Relaxed structures from a DFT study of interstitial H near the interface of Si4O5N2 on Si(001)

They can include metastable forms and reference structures, such as a clean host or a free molecule. Learned potentials proposed many of the starting structures, and made any amorphous part.

A periodic cell (H7N22O54Si154, charge +1), relaxed in r2SCAN:
237
Lattice="11.5491 0 0 0 11.5491 0 -0.5436 -0.5228 28.8671" pbc="T T T"
O 10.908 7.304 0.162
O 3.305 11.32 0.274
O 0.386 11.352 0.268
Si 10.293 11.421 0.503
Si 2.195 3.564 0.645
Si 9.304 3.849 0.562
O 5.163 6.009 0.597
Si 4.562 7.506 0.67
Si 5.196 3.281 0.821
Si 4.88 11.246 0.764
Si 9.463 7.453 1.003
Si 2.262 7.575 1.014
Si 1.83 11.353 1.096
Si 9.562 1.794 1.806
O 5.555 8.064 1.834
Si 1.784 5.517 2.025
Si 9.55 9.581 1.964
Si 5.476 5.223 2.051
Si 5.477 1.482 2.169
Si 1.832 1.826 2.215
Si 9.368 5.518 2.223
Si 1.812 9.425 2.36
Si 5.53 9.627 2.351
Si 7.593 1.715 3.274
Si 11.351 1.854 3.408
Si 7.39 5.598 3.426
Si 11.393 5.556 3.425
Si 7.628 9.644 3.413
Si 3.642 5.551 3.506
Si 11.338 9.455 3.514
Si 3.67 1.726 3.644
Si 3.657 9.557 3.758
Si 7.493 3.645 4.744
Si 7.495 7.598 4.718
Si 7.58 -0.068 4.831
Si 11.351 7.495 4.81
Si 11.36 11.447 4.784
Si 3.688 3.687 4.926
Si 11.373 3.7 4.857
Si 3.688 7.498 4.882
Si 3.634 11.446 5.06
Si 9.408 7.529 6.143
Si 9.477 -0.109 6.199
Si 1.734 3.682 6.243
Si 5.637 3.667 6.22
Si 9.413 3.694 6.167
Si 1.725 7.529 6.193
Si 5.633 7.553 6.19
Si 5.652 11.424 6.229
Si 1.659 11.433 6.26
Si 9.416 5.625 7.544
Si 1.703 9.471 7.539
Si 9.441 9.475 7.515
Si 1.717 1.78 7.618
Si 5.62 1.765 7.6
Si 9.451 1.79 7.577
Si 1.737 5.625 7.585
Si 5.643 5.623 7.556
Si 5.611 9.479 7.557
Si 3.673 1.752 8.925
Si 7.532 1.758 8.948
Si 3.692 5.631 8.919
Si 11.348 5.629 8.933
Si 3.643 9.494 8.874
Si 7.534 9.488 8.913
Si 11.353 9.483 8.909
Si 11.36 1.778 8.965
Si 7.529 5.628 8.951
Si -0.178 -0.163 10.316
Si 3.655 -0.169 10.286
Si 7.52 -0.161 10.323
Si -0.179 3.695 10.3
Si 3.681 3.676 10.264
Si 7.518 3.681 10.279
Si -0.178 7.585 10.277
Si 3.657 7.595 10.256
Si 7.528 7.581 10.283
Si 9.433 3.644 11.621
Si 1.768 3.659 11.639
Si 5.594 3.686 11.632
Si 9.459 7.606 11.632
Si 5.579 7.66 11.611
Si 1.76 -0.171 11.69
Si 5.561 -0.16 11.664
Si 9.452 -0.156 11.685
Si 1.745 7.559 11.657
Si 9.477 5.614 12.845
Si 5.533 5.696 12.85
Si 5.56 1.758 13.019
Si 1.753 5.587 12.965
Si 1.744 1.755 13.061
Si 9.44 1.76 13.058
Si 1.802 9.463 13.081
Si 5.612 9.524 13.113
Si 9.445 9.494 13.077
Si 7.512 5.776 14.044
Si -0.216 5.437 14.25
Si 3.69 5.674 14.312
Si -0.185 1.709 14.442
Si 7.477 1.725 14.383
Si 3.671 1.813 14.44
Si -0.154 9.42 14.399
Si 3.71 9.46 14.53
Si 7.553 9.626 14.516
Si 7.325 3.859 15.287
Si -0.126 7.364 15.526
Si 7.524 7.55 15.592
Si 3.609 3.808 15.75
Si -0.184 -0.237 15.81
Si 3.735 -0.1 15.82
Si -0.265 3.612 15.837
Si 3.729 7.475 15.876
Si 7.621 -0.014 16.058
Si 9.066 3.857 16.747
Si 5.62 4.445 16.802
Si 9.485 7.084 16.769
Si 5.774 6.798 16.948
Si 1.68 6.881 16.932
Si 1.746 0.174 17.028
H 1.728 1.672 17.046
Si 1.7 4.373 17.068
Si 5.582 -0.043 17.313
N 9.288 5.428 17.408
Si 9.68 -0.039 17.475
O 8.304 2.76 17.782
O 1.363 7.845 18.235
O 5.363 10.11 18.215
N 5.654 1.342 18.436
O 6.04 3.954 18.351
N 9.774 7.633 18.411
O 10.244 1.119 18.531
O 6.275 6.971 18.509
O 9.471 10.237 18.464
Si 6.902 2.601 18.609
O 1.981 3.711 18.555
Si 9.704 6.005 18.94
Si 1.843 -0.055 19.364
Si 9.384 8.934 19.416
O 11.134 5.438 19.459
N 3.559 -0.105 19.624
O 3.413 8.665 19.568
Si 4.425 9.937 19.555
Si 1.804 8.373 19.69
Si 4.542 1.317 19.793
Si 7.136 7.055 19.879
Si 10.868 1.323 20.033
N 1.046 1.486 19.958
Si 1.923 3.037 20.032
N 7.797 8.659 20.011
O 7.405 2.323 20.115
N 8.488 5.919 20.119
N 1.184 9.989 20.065
N 3.487 2.525 20.576
O 1.357 7.1 20.686
O 7.561 -0.303 20.802
Si 0.449 5.699 20.812
O 10.363 9.022 20.764
O 5.41 9.701 20.819
O 10.599 -0.003 20.912
O 10.147 2.504 20.892
H 6.151 6.825 20.938
O 1.329 4.294 20.98
Si 7.015 9.743 21.058
Si 7.05 1.182 21.233
Si -0.115 10.193 21.176
N 5.37 1.152 21.351
Si 9.021 5.638 21.719
N 10.754 5.869 22.03
H 2.897 0.532 22.103
Si 3.884 1.613 22.071
O 8.624 4.156 22.229
Si 9.25 2.671 22.255
O 7.998 1.647 22.46
O 8.111 6.683 22.563
O 7.321 9.273 22.599
O 0.511 10.369 22.68
O 5.646 7.426 23.346
Si 7.237 7.813 23.291
O 10.169 2.453 23.56
O 3.967 2.043 23.654
H 1.349 4.836 23.712
Si 10.968 6.17 23.712
O 10.796 7.756 24.073
Si 0.982 10.902 24.155
H 7.086 4.389 24.322
N 0.876 5.495 24.317
O 3.229 8.111 24.335
O 2.487 -0.048 24.363
O 9.667 5.536 24.472
O 0.035 0.561 24.645
Si 4.704 7.502 24.651
Si 3.538 1.061 24.907
Si 10.477 1.69 24.941
N 7.841 7.749 24.902
N 0.881 9.503 25.139
N 7.118 4.955 25.161
Si 8.395 6.087 25.308
Si 10.911 8.76 25.343
O 4.601 6.026 25.351
O 9.789 9.92 25.434
O 4.831 0.225 25.464
Si 2.202 8.53 25.542
O 9.199 0.939 25.613
N 5.384 8.606 25.799
O 10.985 2.808 25.978
Si 1.358 5.582 25.97
Si 7.069 8.822 25.995
N 7.275 10.556 25.996
O 3.017 1.977 26.13
Si 5.738 5.149 26.15
O 1.84 7.11 26.239
Si 8.915 11.026 26.239
O 2.488 4.505 26.406
Si 5.966 -0.042 26.564
O 10.891 7.933 26.727
O 2.993 9.426 26.65
N 5.098 3.681 26.786
N 8.866 6.19 26.938
Si 3.399 3.309 27.015
N 0.008 5.281 27.003
Si 4.451 9.016 27.145
O 6.471 1.302 27.278
Si -0.391 3.639 27.344
O 6.29 6.05 27.398
Si 10.459 6.529 27.426
O 7.416 8.41 27.544
O 9.18 10.999 27.842
Si 6.077 2.771 27.922
Si 7.619 6.808 27.944
N 5.24 10.443 27.945
O 0.734 2.848 28.18
O 4.379 7.857 28.225
O 9.905 3.631 28.334
H 6.112 10.019 28.303
O 7.449 3.436 28.445
H 1.219 7.3 28.52
N 3.194 2.991 28.726

A periodic cell (H7N22O54Si154, charge -1), relaxed in r2SCAN:
237
Lattice="11.5491 0 0 0 11.5491 0 -0.5436 -0.5228 28.8671" pbc="T T T"
O 11.094 7.333 0.13
O 3.306 11.338 0.34
O 0.414 11.41 0.298
H 7.322 6.44 0.364
Si 10.316 11.464 0.508
Si 2.236 3.575 0.63
Si 9.286 3.899 0.559
O 5.009 6.031 0.574
Si 4.95 11.254 0.62
Si 4.514 7.565 0.671
Si 5.257 3.316 0.787
Si 9.636 7.605 0.926
Si 2.233 7.643 1.026
Si 1.851 11.39 1.134
Si 9.561 1.844 1.809
O 5.539 8.07 1.838
Si 5.488 5.279 1.995
Si 1.798 5.552 1.999
Si 9.65 9.648 2.002
Si 5.512 1.485 2.109
Si 1.854 1.868 2.235
Si 9.396 5.648 2.151
Si 5.563 9.664 2.276
Si 1.825 9.47 2.405
Si 7.599 1.74 3.261
Si 11.363 1.897 3.409
Si 11.392 5.584 3.39
Si 7.422 5.654 3.365
Si 7.66 9.662 3.366
Si 3.664 5.576 3.482
Si 3.725 1.755 3.616
Si 11.377 9.525 3.575
Si 3.718 9.592 3.737
Si 7.514 3.696 4.701
Si 7.516 7.63 4.692
Si 7.602 -0.056 4.803
Si 11.399 -0.04 4.819
Si 11.392 3.745 4.848
Si 11.372 7.52 4.799
Si 3.714 3.714 4.906
Si 3.711 7.529 4.862
Si 3.668 -0.07 5.045
Si 9.425 3.729 6.148
Si 9.424 7.554 6.127
Si 5.682 -0.099 6.216
Si 9.491 -0.077 6.194
Si 1.759 3.709 6.23
Si 5.666 3.703 6.199
Si 1.748 7.556 6.179
Si 5.656 7.579 6.173
Si 1.704 -0.07 6.272
Si 5.662 5.651 7.546
Si 9.43 5.652 7.535
Si 1.726 9.5 7.53
Si 5.63 9.503 7.546
Si 9.459 9.501 7.504
Si 1.75 1.82 7.626
Si 5.645 1.797 7.584
Si 9.462 1.824 7.567
Si 1.76 5.652 7.575
Si 3.704 1.783 8.927
Si 7.548 1.786 8.946
Si 3.712 5.654 8.915
Si 7.545 5.651 8.948
Si 11.366 5.651 8.923
Si 3.662 9.516 8.87
Si 7.551 9.509 8.906
Si 11.371 9.506 8.899
Si 11.376 1.803 8.956
Si -0.165 -0.141 10.31
Si 3.671 -0.146 10.284
Si 7.534 -0.14 10.319
Si -0.165 3.716 10.297
Si 3.701 3.702 10.269
Si 7.531 3.705 10.282
Si -0.163 7.606 10.271
Si 3.672 7.616 10.255
Si 7.541 7.603 10.28
Si 1.781 3.675 11.641
Si 5.609 3.705 11.641
Si 9.447 3.663 11.624
Si 9.473 7.624 11.631
Si 5.593 7.677 11.614
Si 1.773 -0.154 11.689
Si 5.574 -0.144 11.665
Si 9.465 -0.139 11.685
Si 1.756 7.576 11.656
Si 9.488 5.632 12.85
Si 5.546 5.715 12.859
Si 5.569 1.772 13.024
Si 1.762 5.604 12.969
Si 1.753 1.769 13.067
Si 9.449 1.775 13.062
Si 1.808 9.477 13.085
Si 5.622 9.538 13.117
Si 9.456 9.51 13.081
Si 7.523 5.789 14.054
Si -0.208 5.453 14.26
Si 3.699 5.685 14.319
Si 7.484 1.733 14.392
Si 3.68 1.819 14.449
Si -0.147 9.431 14.41
Si -0.179 1.719 14.45
Si 3.717 9.468 14.535
Si 7.561 9.634 14.523
Si 7.329 3.868 15.293
Si -0.124 7.374 15.546
Si 7.532 7.56 15.605
Si -0.186 -0.227 15.825
Si 3.735 -0.097 15.833
Si -0.263 3.623 15.845
Si 3.614 3.817 15.757
Si 3.736 7.482 15.886
Si 7.618 -0.01 16.072
Si 9.063 3.862 16.76
Si 5.625 4.452 16.811
Si 9.485 7.087 16.793
Si 1.687 6.884 16.946
Si 1.746 0.174 17.045
Si 5.782 6.806 16.964
H 1.733 1.672 17.06
Si 1.704 4.374 17.08
Si 5.575 -0.049 17.335
N 9.276 5.431 17.425
Si 9.674 -0.04 17.494
O 8.297 2.761 17.789
O 5.361 10.106 18.242
O 1.376 7.842 18.252
N 5.641 1.343 18.444
O 6.039 3.952 18.358
N 9.76 7.63 18.434
O 6.279 6.976 18.524
O 9.46 10.229 18.473
O 10.232 1.118 18.55
Si 6.897 2.595 18.62
O 1.98 3.7 18.561
Si 9.682 6.002 18.966
Si 1.838 -0.063 19.383
Si 9.371 8.933 19.441
O 11.116 5.434 19.467
N 3.555 -0.113 19.636
O 3.412 8.659 19.604
Si 4.43 9.931 19.591
Si 1.801 8.366 19.716
Si 4.532 1.315 19.81
Si 7.123 7.055 19.913
N 1.035 1.481 19.967
Si 1.914 3.032 20.045
N 7.787 8.658 20.04
Si 10.856 1.319 20.057
O 7.402 2.304 20.119
N 8.466 5.91 20.141
N 1.176 9.983 20.073
N 3.473 2.515 20.588
O 1.338 7.09 20.699
O 7.554 -0.313 20.831
Si 0.417 5.688 20.834
O 10.361 9.019 20.774
O 10.589 -0.016 20.918
O 10.136 2.496 20.918
O 5.414 9.698 20.853
O 1.316 4.292 20.977
H 6.124 6.822 20.953
Si 7.022 9.731 21.12
Si -0.117 10.186 21.199
Si 7.042 1.175 21.252
N 5.361 1.153 21.357
Si 8.994 5.643 21.756
N 10.727 5.848 22.043
H 2.897 0.499 22.094
Si 3.869 1.595 22.093
Si 9.244 2.667 22.292
O 8.612 4.151 22.253
O 7.982 1.651 22.473
O 8.099 6.706 22.577
O 7.363 9.272 22.646
O 0.525 10.372 22.68
O 5.645 7.49 23.352
Si 7.247 7.819 23.384
O 10.155 2.422 23.589
H 1.547 5.282 23.647
O 3.935 2.024 23.66
Si 10.92 6.178 23.738
O 10.724 7.79 23.947
H 7.218 4.281 24.243
Si 0.978 10.867 24.187
N 0.831 5.495 24.329
O 3.181 8.076 24.317
O 2.483 -0.083 24.378
O 9.656 5.565 24.553
O 0.015 0.52 24.656
Si 4.671 7.492 24.65
Si 3.566 1.01 24.928
Si 10.435 1.626 24.968
N 7.814 7.701 24.995
N 7.115 4.874 25.052
N 0.836 9.44 25.116
O 4.542 5.934 25.151
Si 10.846 8.722 25.277
O 4.901 0.227 25.403
Si 8.335 6.027 25.418
O 9.76 9.9 25.419
Si 2.167 8.48 25.546
O 9.138 0.872 25.582
N 5.315 8.573 25.824
O 10.928 2.722 26.028
Si 5.698 5.099 25.984
Si 1.34 5.544 25.981
O 3.018 1.924 26.141
Si 6.998 8.726 26.144
N 7.239 10.465 26.078
O 1.847 7.059 26.265
Si 8.858 10.966 26.253
O 2.477 4.458 26.382
Si 5.912 -0.124 26.648
O 10.809 7.8 26.59
O 2.916 9.403 26.631
N 5.098 3.646 26.719
Si 3.41 3.277 26.994
N -0.012 5.215 26.982
N 8.799 6.042 27.063
O 6.249 6.133 27.063
Si 4.4 9.091 27.164
O 6.467 1.267 27.267
Si -0.379 3.585 27.362
Si 10.414 6.452 27.415
O 7.321 8.287 27.669
O 9.234 10.994 27.838
Si 6.109 2.754 27.851
N 5.058 10.527 27.871
Si 7.483 6.658 28.114
O 0.794 2.817 28.158
O 4.302 7.906 28.234
O 7.51 3.393 28.341
O 9.988 3.583 28.429
H 1.25 7.407 28.522
N 3.234 2.985 28.716

A periodic cell (H7N22O54Si154, charge -1), relaxed in r2SCAN:
237
Lattice="11.5491 0 0 0 11.5491 0 -0.5436 -0.5228 28.8671" pbc="T T T"
O 10.914 7.288 0.158
O 0.488 11.38 0.298
O 3.483 11.335 0.38
Si 10.388 11.416 0.48
Si 9.285 3.82 0.572
O 5.156 6.049 0.597
Si 5.308 11.324 0.633
Si 2.192 3.555 0.685
Si 4.602 7.574 0.653
H 6.855 0.123 0.755
Si 5.182 3.221 0.85
Si 9.475 7.458 1.008
Si 2.301 7.601 1.021
Si 2.001 11.366 1.077
Si 9.551 1.766 1.806
O 5.586 8.113 1.831
Si 5.473 5.22 2.013
Si 1.806 5.541 2.028
Si 9.585 9.595 1.958
Si 1.856 1.818 2.249
Si 9.383 5.514 2.221
Si 5.417 1.451 2.271
Si 5.586 9.713 2.293
Si 1.86 9.451 2.362
Si 7.563 1.741 3.275
Si 11.353 1.856 3.398
Si 7.39 5.606 3.412
Si 11.409 5.566 3.426
Si 7.649 9.662 3.404
Si 3.662 5.574 3.509
Si 11.377 9.465 3.498
Si 3.653 1.796 3.718
Si 3.726 9.579 3.727
Si 7.498 3.659 4.744
Si 7.513 7.617 4.704
Si 7.595 -0.051 4.826
Si 11.367 7.511 4.806
Si 11.368 11.452 4.783
Si 11.377 3.705 4.854
Si 3.706 7.535 4.87
Si 3.671 3.743 4.972
Si 3.634 11.456 5.058
Si 9.418 7.538 6.136
Si 9.485 -0.097 6.199
Si 5.643 3.692 6.228
Si 9.416 3.714 6.167
Si 1.742 7.54 6.188
Si 5.648 7.564 6.182
Si 5.658 11.435 6.219
Si 1.665 -0.113 6.263
Si 1.72 3.714 6.269
Si 9.427 5.64 7.547
Si 1.702 9.478 7.542
Si 9.446 9.486 7.512
Si 1.721 1.789 7.617
Si 5.626 1.775 7.594
Si 9.46 1.804 7.575
Si 5.649 5.642 7.562
Si 1.729 5.652 7.603
Si 5.618 9.491 7.55
Si 3.679 1.762 8.922
Si 7.537 1.768 8.944
Si 3.695 5.644 8.922
Si 11.346 5.649 8.95
Si 3.647 9.501 8.871
Si 7.537 9.497 8.91
Si 11.353 9.489 8.912
Si 11.365 1.789 8.968
Si 7.536 5.642 8.954
Si -0.178 -0.154 10.317
Si 3.656 -0.162 10.284
Si 7.522 -0.152 10.32
Si -0.176 3.705 10.305
Si 3.682 3.685 10.264
Si 7.521 3.69 10.277
Si -0.183 7.6 10.292
Si 3.656 7.606 10.26
Si 7.53 7.593 10.286
Si 1.77 3.665 11.643
Si 5.596 3.692 11.631
Si 9.432 3.651 11.623
Si 9.454 7.617 11.643
Si 5.579 7.667 11.614
Si 1.761 -0.165 11.69
Si 5.561 -0.155 11.663
Si 9.451 -0.149 11.687
Si 1.744 7.568 11.663
Si 9.473 5.62 12.849
Si 5.533 5.702 12.852
Si 5.559 1.763 13.018
Si 1.752 5.593 12.969
Si 1.742 1.76 13.064
Si 9.436 1.766 13.06
Si 1.799 9.469 13.086
Si 5.61 9.53 13.114
Si 9.441 9.503 13.085
Si 7.509 5.777 14.051
Si -0.221 5.442 14.252
Si 3.691 5.676 14.315
Si -0.191 1.711 14.444
Si 7.473 1.727 14.387
Si 3.67 1.815 14.441
Si -0.158 9.425 14.405
Si 3.708 9.462 14.532
Si 7.548 9.629 14.523
Si 7.318 3.86 15.294
Si -0.135 7.367 15.532
Si 7.52 7.552 15.598
Si -0.194 -0.235 15.817
Si 3.729 -0.099 15.822
Si -0.274 3.615 15.837
Si 3.605 3.809 15.752
Si 3.727 7.476 15.88
Si 7.612 -0.013 16.064
Si 9.057 3.858 16.753
Si 5.615 4.443 16.811
Si 9.477 7.085 16.78
Si 1.675 6.877 16.929
Si 1.74 0.175 17.029
H 1.724 1.673 17.046
Si 5.771 6.797 16.955
Si 1.692 4.37 17.065
Si 5.571 -0.046 17.319
N 9.278 5.428 17.414
Si 9.668 -0.044 17.484
O 8.296 2.761 17.791
O 1.355 7.835 18.233
O 5.353 10.104 18.216
N 5.642 1.338 18.439
O 6.033 3.948 18.359
N 9.761 7.63 18.422
O 10.228 1.114 18.539
O 1.967 3.705 18.55
O 6.271 6.971 18.514
O 9.456 10.23 18.47
Si 6.894 2.593 18.618
Si 9.689 6.001 18.951
Si 1.833 -0.062 19.362
Si 9.371 8.93 19.431
O 11.121 5.435 19.458
N 3.549 -0.113 19.619
O 3.4 8.657 19.564
Si 4.414 9.929 19.557
Si 1.79 8.364 19.691
Si 4.529 1.312 19.8
Si 7.124 7.049 19.894
Si 10.854 1.315 20.043
N 1.032 1.478 19.954
Si 1.909 3.03 20.028
N 7.784 8.653 20.024
N 1.169 9.981 20.047
O 7.398 2.301 20.119
N 8.47 5.907 20.123
N 3.47 2.518 20.565
O 1.337 7.092 20.683
O 7.538 -0.317 20.823
Si 0.427 5.688 20.823
O 10.359 9.017 20.769
O 5.394 9.691 20.819
O 10.587 -0.017 20.91
O 10.137 2.493 20.904
H 6.127 6.818 20.938
O 1.31 4.282 20.972
Si 6.997 9.727 21.086
Si -0.113 10.187 21.182
Si 7.035 1.172 21.251
N 5.353 1.159 21.355
Si 8.994 5.628 21.733
N 10.728 5.841 22.029
H 2.89 0.514 22.08
Si 3.856 1.615 22.075
O 8.6 4.138 22.224
Si 9.245 2.661 22.276
O 7.992 1.635 22.468
O 8.082 6.686 22.549
O 7.291 9.249 22.615
O 0.548 10.372 22.656
Si 7.207 7.792 23.33
O 5.625 7.386 23.364
O 3.887 2.08 23.633
O 10.175 2.448 23.569
Si 10.936 6.123 23.724
H 1.146 4.6 23.764
O 10.793 7.709 24.06
Si 1.015 10.876 24.157
N 0.83 5.399 24.3
O 3.211 8.046 24.311
O 2.522 -0.08 24.365
H 7.059 4.343 24.371
O 9.612 5.511 24.455
O 0.062 0.547 24.606
Si 4.693 7.485 24.69
Si 3.588 1.04 24.901
Si 10.497 1.658 24.945
N 7.813 7.729 24.926
N 0.867 9.455 25.086
N 7.091 4.932 25.191
O 4.97 0.305 25.299
Si 8.361 6.07 25.334
Si 10.896 8.734 25.323
O 4.586 6.006 25.388
O 9.791 9.902 25.387
Si 2.172 8.456 25.511
O 9.22 0.908 25.594
N 5.349 8.614 25.8
O 11.033 2.763 25.982
Si 1.324 5.5 25.957
Si 7.029 8.827 26.034
N 7.289 10.541 25.99
O 3.052 1.916 26.149
Si 5.716 5.129 26.195
O 1.774 7.032 26.172
Si 8.914 10.994 26.23
O 2.451 4.422 26.39
Si 5.935 -0.076 26.579
O 2.897 9.329 26.636
O 10.871 7.902 26.705
N 5.081 3.664 26.824
Si 3.394 3.262 27.036
N -0.017 5.234 27.009
N 8.858 6.154 26.952
Si 4.404 9.132 27.146
O 6.505 1.309 27.217
Si -0.41 3.595 27.362
O 6.287 6.034 27.427
Si 10.451 6.503 27.424
O 7.435 8.383 27.549
N 5.027 10.587 27.731
O 9.302 10.974 27.807
Si 6.064 2.707 27.937
Si 7.616 6.804 27.959
O 0.696 2.832 28.244
O 4.383 7.923 28.213
O 9.839 3.558 28.281
O 7.393 3.429 28.517
H 1.225 7.294 28.531
N 3.178 2.974 28.748

A periodic cell (H7N22O54Si154, charge -1), relaxed in r2SCAN:
237
Lattice="11.5491 0 0 0 11.5491 0 -0.5436 -0.5228 28.8671" pbc="T T T"
O 10.903 7.295 0.155
O 0.505 11.28 0.221
O 3.359 11.315 0.343
Si 10.411 11.399 0.422
Si 9.246 3.791 0.532
O 5.168 6.032 0.598
Si 5.001 11.272 0.648
H 8.058 0.995 0.741
Si 2.198 3.533 0.668
Si 4.583 7.541 0.67
Si 5.213 3.27 0.825
Si 9.467 7.418 1.024
Si 2.283 7.58 1.035
Si 1.896 11.341 1.121
Si 9.251 1.623 1.548
O 5.573 8.077 1.849
Si 9.587 9.573 1.935
Si 5.49 5.229 2.037
Si 1.799 5.511 2.032
Si 5.489 1.47 2.172
Si 1.785 1.814 2.25
Si 9.393 5.457 2.219
Si 5.578 9.67 2.296
Si 1.842 9.422 2.396
Si 7.565 1.779 3.321
Si 11.234 1.864 3.334
Si 11.408 5.534 3.439
Si 7.411 5.603 3.425
Si 7.659 9.668 3.389
Si 3.663 5.554 3.508
Si 11.351 9.461 3.518
Si 3.669 1.731 3.618
Si 3.719 9.57 3.744
Si 7.52 7.621 4.701
Si 11.365 -0.064 4.754
Si 7.585 -0.045 4.826
Si 7.5 3.675 4.788
Si 11.368 7.494 4.805
Si 3.699 3.683 4.924
Si 11.395 3.659 4.85
Si 3.716 7.513 4.874
Si 3.644 -0.092 5.052
Si 9.424 7.534 6.138
Si 9.491 -0.1 6.186
Si 1.746 3.692 6.245
Si 5.637 3.686 6.239
Si 9.441 3.71 6.173
Si 1.746 7.533 6.185
Si 5.657 7.557 6.185
Si 1.659 11.434 6.242
Si 5.661 11.426 6.224
Si 9.436 5.634 7.548
Si 1.715 9.478 7.531
Si 9.454 9.486 7.506
Si 1.731 1.779 7.608
Si 5.631 1.768 7.599
Si 9.463 1.795 7.571
Si 1.758 5.633 7.586
Si 5.647 5.637 7.567
Si 5.619 9.483 7.554
Si 3.683 1.753 8.923
Si 7.545 1.761 8.945
Si 3.702 5.645 8.932
Si 11.367 5.64 8.934
Si 3.651 9.495 8.874
Si 7.545 9.492 8.907
Si 11.365 9.487 8.903
Si 11.373 1.782 8.959
Si 7.543 5.633 8.951
Si -0.168 -0.159 10.313
Si 3.664 -0.167 10.286
Si 7.53 -0.158 10.321
Si -0.167 3.699 10.296
Si 3.69 3.679 10.264
Si 7.528 3.684 10.278
Si -0.166 7.594 10.28
Si 3.663 7.604 10.268
Si 7.537 7.587 10.281
Si 9.444 3.647 11.62
Si 1.777 3.661 11.64
Si 5.603 3.687 11.632
Si 9.468 7.611 11.632
Si 5.59 7.665 11.615
Si 1.768 -0.169 11.691
Si 5.57 -0.159 11.664
Si 9.462 -0.153 11.685
Si 1.751 7.567 11.666
Si 9.485 5.617 12.845
Si 5.542 5.698 12.852
Si 5.567 1.76 13.021
Si 1.759 5.59 12.968
Si 1.75 1.758 13.064
Si 9.447 1.763 13.059
Si 1.807 9.468 13.089
Si 5.62 9.527 13.117
Si 9.453 9.498 13.08
Si 7.521 5.776 14.048
Si -0.21 5.441 14.255
Si 3.698 5.676 14.314
Si -0.18 1.712 14.446
Si 7.484 1.727 14.387
Si 3.678 1.814 14.442
Si -0.149 9.424 14.406
Si 3.717 9.463 14.534
Si 7.56 9.628 14.52
Si 7.331 3.861 15.293
Si -0.123 7.367 15.535
Si 7.532 7.552 15.596
Si -0.183 -0.234 15.818
Si 3.737 -0.098 15.825
Si -0.262 3.615 15.842
Si 3.614 3.81 15.753
Si 3.736 7.477 15.88
Si 7.622 -0.013 16.065
Si 9.069 3.861 16.756
Si 5.625 4.447 16.806
Si 9.489 7.087 16.782
Si 1.686 6.882 16.936
Si 1.748 0.175 17.035
Si 5.782 6.801 16.953
H 1.733 1.674 17.055
Si 1.706 4.373 17.073
Si 5.581 -0.042 17.321
N 9.286 5.431 17.418
Si 9.681 -0.039 17.484
O 8.306 2.763 17.792
O 1.369 7.845 18.239
O 5.361 10.109 18.221
N 5.651 1.343 18.443
O 6.042 3.954 18.357
N 9.774 7.634 18.424
O 10.243 1.118 18.541
O 6.281 6.975 18.513
O 9.474 10.235 18.471
Si 6.902 2.6 18.617
O 1.988 3.708 18.559
Si 9.699 6.005 18.954
Si 1.844 -0.058 19.37
Si 9.385 8.935 19.431
O 11.132 5.438 19.461
N 3.56 -0.107 19.628
O 3.412 8.664 19.577
Si 4.426 9.935 19.564
Si 1.802 8.371 19.699
Si 4.541 1.317 19.807
Si 7.134 7.058 19.893
Si 10.867 1.322 20.044
N 1.046 1.484 19.961
Si 1.925 3.035 20.038
N 7.796 8.662 20.02
O 7.404 2.317 20.122
N 8.48 5.919 20.128
N 1.181 9.987 20.064
N 3.486 2.521 20.583
O 1.349 7.096 20.687
O 7.557 -0.306 20.811
Si 0.438 5.693 20.825
O 10.367 9.026 20.773
O 5.411 9.7 20.824
O 10.601 -0.006 20.919
O 10.146 2.505 20.896
H 6.138 6.83 20.939
O 1.323 4.289 20.978
Si 7.016 9.739 21.08
Si 7.051 1.18 21.247
Si -0.106 10.193 21.194
N 5.37 1.154 21.359
Si 9.003 5.642 21.738
N 10.739 5.85 22.031
H 2.901 0.519 22.095
Si 3.88 1.608 22.09
O 8.608 4.151 22.225
Si 9.255 2.675 22.268
O 8.008 1.643 22.464
O 8.086 6.698 22.556
O 7.322 9.272 22.612
O 0.539 10.373 22.678
Si 7.225 7.819 23.333
O 5.634 7.446 23.374
O 10.192 2.466 23.557
O 3.947 2.046 23.657
Si 10.956 6.145 23.721
H 1.199 4.654 23.776
O 10.825 7.734 24.041
Si 1.008 10.893 24.173
H 7.056 4.376 24.337
N 0.853 5.44 24.311
O 3.222 8.108 24.344
O 2.518 -0.071 24.37
O 9.63 5.538 24.456
O 0.067 0.572 24.621
Si 4.701 7.527 24.699
Si 3.586 1.032 24.928
Si 10.49 1.679 24.939
N 7.829 7.746 24.931
N 0.873 9.487 25.132
N 7.088 4.956 25.163
Si 8.368 6.08 25.329
Si 10.898 8.75 25.312
O 9.779 9.91 25.31
O 4.917 0.247 25.407
O 4.582 6.036 25.366
O 9.203 0.917 25.556
Si 2.191 8.507 25.556
N 5.373 8.625 25.837
O 10.994 2.788 25.984
Si 1.334 5.543 25.972
N 7.284 10.548 26.02
O 3.033 1.942 26.143
Si 7.056 8.828 26.055
Si 5.712 5.153 26.166
O 1.792 7.076 26.206
Si 8.924 10.995 26.185
O 2.46 4.461 26.395
Si 5.947 -0.073 26.647
O 10.843 7.912 26.689
O 2.953 9.382 26.667
N 5.072 3.687 26.788
Si 3.39 3.285 27.027
N -0.012 5.256 27.01
N 8.853 6.141 26.95
O 6.49 1.339 27.22
Si 4.452 9.121 27.192
Si -0.402 3.613 27.365
O 6.274 6.057 27.4
Si 10.441 6.512 27.422
O 7.459 8.376 27.566
O 9.363 10.922 27.734
Si 6.078 2.766 27.903
N 5.114 10.559 27.88
Si 7.615 6.785 27.964
O 0.74 2.841 28.192
O 4.374 7.909 28.241
O 9.889 3.569 28.337
O 7.42 3.523 28.393
H 1.216 7.303 28.547
N 3.196 2.979 28.74
